Relaxed structures from a DFT study of the recoil ejection of O from the surface of initially bare TiN(100), then modified (N replaced by O: 5.6 per nm²)

They can include metastable forms, forms that only their symmetry keeps from distorting, and reference structures, such as a clean host or a free molecule. Many lattices were held, and may come from another functional. Learned potentials proposed many of the starting structures, and made any amorphous part.

A slab (28 N, 4 O and 32 Ti atoms), relaxed in r2SCAN with the first 32 atoms held:
64
Lattice="8.4487 0 0 0 8.4487 0 0 0 20.5" pbc="T T F"
N 0 0 2
Ti 2.112 0 2
N 4.224 0 2
Ti 6.337 0 2
Ti 0 2.112 2
N 2.112 2.112 2
Ti 4.224 2.112 2
N 6.337 2.112 2
N 0 4.224 2
Ti 2.112 4.224 2
N 4.224 4.224 2
Ti 6.337 4.224 2
Ti 0 6.337 2
N 2.112 6.337 2
Ti 4.224 6.337 2
N 6.337 6.337 2
Ti 0 0 4.112
N 2.112 0 4.112
Ti 4.224 0 4.112
N 6.337 0 4.112
N 0 2.112 4.112
Ti 2.112 2.112 4.112
N 4.224 2.112 4.112
Ti 6.337 2.112 4.112
Ti 0 4.224 4.112
N 2.112 4.224 4.112
Ti 4.224 4.224 4.112
N 6.337 4.224 4.112
N 0 6.337 4.112
Ti 2.112 6.337 4.112
N 4.224 6.337 4.112
Ti 6.337 6.337 4.112
Ti 2.112 0 6.159
Ti 4.224 2.112 6.159
Ti 6.337 4.224 6.159
Ti 0 6.337 6.159
N 4.212 0.012 6.267
Ti 6.337 0 6.334
Ti 0 2.112 6.334
N 2.123 2.101 6.267
N 6.325 2.124 6.267
Ti 2.112 4.224 6.334
N 4.236 4.213 6.267
N 8.437 4.236 6.267
N 2.101 6.348 6.267
Ti 4.224 6.337 6.334
N 6.348 6.325 6.267
N 0.012 8.437 6.267
Ti 8.365 0.084 8.283
Ti 6.421 2.028 8.283
Ti 2.027 2.197 8.283
Ti 0.084 4.141 8.283
Ti 4.141 4.308 8.283
Ti 2.197 6.252 8.283
Ti 6.252 6.422 8.283
Ti 4.308 8.366 8.283
O 2.112 0 8.393
O 4.224 2.113 8.393
O 6.336 4.225 8.393
O 0 6.337 8.393
N 6.337 0 8.549
N 0 2.113 8.548
N 2.112 4.225 8.549
N 4.224 6.337 8.548
